Relaxed structures from a DFT study of gaseous SnF3I; name: trifluoroiodotin

They can include metastable forms and fragments. An ion may have rearranged or come apart. Learned potentials proposed many of the starting structures.

The neutral form of SnF3I (3 F, 1 I and 1 Sn atoms, singlet), relaxed in ωB97X-D3(BJ):
5
pbc="F F F"
Sn 0.021 0.059 0.027
F -0.066 1.53 -1.157
F -0.928 0.596 1.571
F 1.83 -0.059 0.56
I -0.857 -2.127 -1.001

The cation of SnF3I (3 F, 1 I and 1 Sn atoms, charge +1, doublet), relaxed in ωB97X-D3(BJ):
5
pbc="F F F"
Sn 0.107 0.253 0.149
F -0.117 1.42 -1.287
F -1.033 0.492 1.599
F 1.865 -0.131 0.618
I -0.822 -2.035 -1.079

The anion of SnF3I (3 F, 1 I and 1 Sn atoms, charge -1, doublet), relaxed in ωB97X-D3(BJ):
5
pbc="F F F"
Sn 0.289 -0.134 0.027
F -0.047 1.376 -1.169
F -0.858 0.423 1.509
F 1.996 0.536 0.796
I -1.381 -2.201 -1.163
